Relaxed structures: I41/a CaZnF4(001) on Cm AlGa3N4(010) [wurtzite (11-20)]

2 cells of CaZnF4(001) on 1 of AlGa3N4(010), with [100] along [001]; the film is strained by +4.5% and −1.9% in the plane and −0.7% along its normal. The learned potential PET-MAD placed the film on the substrate, for up to three pairs of terminations. DFT then relaxed up to 6 Å on each side of the interface, with the rest of the substrate held and the rest of the film rigid, and the same atoms of each slab alone.

The interface (12 Al, 14 Ca, 56 F, 36 Ga, 48 N and 14 Zn atoms), relaxed in r2SCAN+rVV10:
180
Lattice="5.4754 0 0 0.0009 10.2742 0 0 0 50.4" pbc="T T F"
N 0.877 0.645 6.849
N 0.904 5.853 6.891
N 2.712 8.364 6.905
N 2.756 3.216 6.957
Ga 1.083 2.449 7.113
Ga 2.538 5.029 7.098
Al 1.093 7.612 7.132
Ga 2.558 10.172 7.101
Ga 5.45 0.002 8.417
Al 3.665 2.589 8.45
Ga 5.462 5.155 8.418
Ga 3.67 7.72 8.429
N 3.646 0.691 8.458
N 5.436 3.203 8.468
N 3.65 5.781 8.459
N 0.036 8.324 8.482
N 0.9 0.633 10.038
N 0.909 5.814 10.043
Ga 2.737 0.014 10.075
Ga 0.919 2.582 10.075
N 2.783 3.173 10.056
Ga 2.731 5.136 10.069
Al 0.922 7.716 10.075
N 2.714 8.336 10.051
N 3.658 0.689 11.632
Al 3.653 2.587 11.632
N 5.441 3.205 11.632
Ga 0.01 5.158 11.632
N 3.652 5.774 11.632
Ga 3.652 7.718 11.632
N 0.042 8.312 11.632
Ga 0.001 10.273 11.632
Ga 2.747 0.021 13.212
N 0.914 0.637 13.212
Ga 0.914 2.581 13.212
N 2.779 3.175 13.212
Ga 2.738 5.136 13.212
N 0.921 5.827 13.212
Al 0.916 7.724 13.212
N 2.704 8.342 13.212
N 3.658 0.689 14.793
Al 3.653 2.587 14.793
N 5.441 3.205 14.793
Ga 0.01 5.158 14.793
N 3.652 5.774 14.793
Ga 3.652 7.718 14.793
N 0.042 8.312 14.793
Ga 0.001 10.273 14.793
Ga 2.747 0.021 16.374
N 0.914 0.637 16.374
Ga 0.914 2.581 16.374
N 2.779 3.175 16.374
Ga 2.738 5.136 16.374
N 0.921 5.827 16.374
Al 0.916 7.724 16.374
N 2.704 8.342 16.374
N 3.658 0.689 17.955
Al 3.653 2.587 17.955
N 5.441 3.205 17.955
Ga 0.01 5.158 17.955
N 3.652 5.774 17.955
Ga 3.652 7.718 17.955
N 0.042 8.312 17.955
Ga 0.001 10.273 17.955
Ga 2.749 0.024 19.542
N 0.917 0.641 19.531
Ga 0.913 2.584 19.532
N 2.772 3.18 19.521
Ga 2.741 5.138 19.546
N 0.923 5.824 19.535
Al 0.917 7.724 19.529
N 2.703 8.347 19.522
N 3.658 0.684 21.138
Al 3.649 2.589 21.089
N 5.438 3.206 21.102
Ga 0.008 5.153 21.103
N 3.647 5.776 21.148
Ga 3.649 7.723 21.087
N 0.034 8.313 21.096
Ga 0.004 10.272 21.101
N 2.751 3.181 22.642
Ga 2.74 0.021 22.741
N 0.924 0.649 22.684
Ga 0.894 2.588 22.715
Ga 2.726 5.13 22.746
N 0.922 5.828 22.696
Al 0.899 7.73 22.699
N 2.679 8.349 22.653
Al 3.689 2.563 24.138
Ga 3.71 7.676 24.111
Ga 5.419 5.078 24.158
N 5.459 8.336 24.209
Ga 5.413 10.219 24.151
N 3.672 0.713 24.332
N 5.399 3.203 24.251
N 3.652 5.793 24.361
F 2.704 3.241 25.432
F 2.669 8.465 25.511
F 0.908 0.488 25.702
F 0.917 5.61 25.714
Zn 3.134 0.128 26.143
Zn 3.12 5.263 26.18
Ca 0.738 2.753 26.482
Ca 0.726 7.903 26.485
F 4.409 4.12 27.209
F 4.431 9.283 27.223
F 2.566 1.491 27.422
F 2.549 6.636 27.437
F 1.761 4.102 28.023
F 5.254 6.763 28.142
F 1.742 9.225 28.056
F 5.275 1.644 28.156
Ca 3.524 2.869 29.019
Ca 3.522 8.017 29.017
Zn 0.811 0.298 29.096
Zn 0.819 5.44 29.086
F 4.869 4.501 29.999
F 4.86 9.641 30.011
F 2.181 1.254 30.064
F 2.182 6.39 30.065
F 4.848 1.952 30.762
F 2.201 3.811 30.765
F 4.848 7.089 30.762
F 2.201 8.948 30.765
Zn 0.783 2.884 31.707
Zn 0.784 8.021 31.707
Ca 3.522 0.315 31.767
Ca 3.522 5.452 31.767
F 1.76 1.559 32.724
F 5.284 4.209 32.723
F 1.761 6.697 32.724
F 5.284 9.347 32.723
F 4.498 1.559 33.486
F 2.546 4.208 33.487
F 4.499 6.696 33.486
F 2.546 9.345 33.487
Ca 0.784 0.314 34.443
Ca 0.784 5.451 34.443
Zn 3.52 2.882 34.503
Zn 3.521 8.019 34.503
F 2.111 1.951 35.45
F 4.937 3.812 35.445
F 2.111 7.088 35.45
F 4.937 8.949 35.445
F 4.938 1.242 36.188
F 2.11 4.521 36.184
F 4.939 6.379 36.188
F 2.111 9.658 36.184
Zn 3.521 0.315 37.13
Zn 3.521 5.452 37.13
Ca 0.784 2.884 37.19
Ca 0.785 8.021 37.19
F 2.546 1.641 38.145
F 4.498 4.128 38.146
F 2.546 6.778 38.145
F 4.499 9.265 38.146
F 5.299 1.674 38.954
F 1.747 4.096 38.953
F 5.299 6.811 38.954
F 1.748 9.234 38.953
Zn 0.783 0.315 39.937
Ca 3.521 2.884 39.894
Zn 0.784 5.452 39.937
Ca 3.521 8.021 39.894
F 2.251 1.205 40.807
F 4.797 4.557 40.812
F 2.252 6.342 40.807
F 4.798 9.694 40.812
F 4.855 1.952 41.733
F 2.191 3.816 41.733
F 4.856 7.089 41.733
F 2.192 8.954 41.733
Ca 3.521 0.316 42.562
Ca 3.521 5.453 42.562
Zn 0.784 2.886 42.736
Zn 0.784 8.023 42.736
F 1.941 1.608 43.531
F 5.106 4.169 43.529
F 1.942 6.745 43.531
F 5.107 9.306 43.529

The strained slab of I41/a CaZnF4(001) alone (14 Ca, 56 F and 14 Zn atoms), relaxed in r2SCAN+rVV10:
84
Lattice="5.4754 0 0 0.0009 10.2742 0 0 0 32" pbc="T T F"
F 4.878 1.395 6.928
F 2.169 4.357 6.93
F 4.877 6.535 6.929
F 2.17 9.491 6.925
Zn 3.523 0.306 7.678
Zn 3.524 5.443 7.681
Ca 0.786 2.876 7.935
Ca 0.786 8.014 7.935
F 2.552 1.651 8.713
F 4.499 4.104 8.72
F 2.555 6.791 8.716
F 4.5 9.244 8.719
F 5.327 1.668 9.674
F 1.72 4.082 9.675
F 5.33 6.806 9.673
F 1.721 9.222 9.674
Ca 3.519 2.87 10.511
Ca 3.519 8.006 10.509
Zn 0.779 0.304 10.666
Zn 0.78 5.44 10.667
F 2.234 1.227 11.535
F 4.818 4.497 11.542
F 2.234 6.366 11.538
F 4.818 9.635 11.541
F 4.849 1.932 12.305
F 2.201 3.791 12.309
F 4.849 7.069 12.305
F 2.202 8.928 12.309
Ca 3.522 0.295 13.311
Zn 0.784 2.864 13.251
Ca 3.523 5.433 13.311
Zn 0.784 8.001 13.251
F 1.761 1.54 14.267
F 5.285 4.19 14.267
F 1.762 6.677 14.267
F 5.285 9.327 14.267
F 4.499 1.54 15.03
F 2.547 4.189 15.03
F 4.499 6.677 15.03
F 2.547 9.326 15.03
Ca 0.784 0.295 15.987
Zn 3.521 2.863 16.047
Ca 0.785 5.432 15.987
Zn 3.522 8 16.047
F 2.111 1.931 16.993
F 4.938 3.792 16.988
F 2.112 7.068 16.993
F 4.938 8.929 16.988
F 4.939 1.223 17.731
F 2.111 4.501 17.728
F 4.939 6.36 17.731
F 2.112 9.638 17.728
Zn 3.522 0.296 18.673
Ca 0.785 2.864 18.733
Zn 3.522 5.433 18.673
Ca 0.785 8.001 18.733
F 2.547 1.621 19.689
F 4.499 4.108 19.69
F 2.547 6.758 19.689
F 4.5 9.245 19.69
F 5.3 1.654 20.497
F 1.748 4.077 20.496
F 5.3 6.791 20.497
F 1.749 9.214 20.496
Ca 3.522 2.864 21.438
Ca 3.522 8.001 21.438
Zn 0.784 0.295 21.481
Zn 0.785 5.433 21.481
F 2.252 1.185 22.351
F 4.798 4.537 22.355
F 2.252 6.322 22.351
F 4.798 9.674 22.355
F 4.856 1.932 23.277
F 2.192 3.797 23.277
F 4.856 7.069 23.277
F 2.193 8.934 23.277
Ca 3.521 0.297 24.106
Ca 3.522 5.434 24.106
Zn 0.785 2.866 24.28
Zn 0.785 8.003 24.28
F 1.942 1.588 25.075
F 5.107 4.15 25.072
F 1.942 6.725 25.075
F 5.108 9.287 25.072
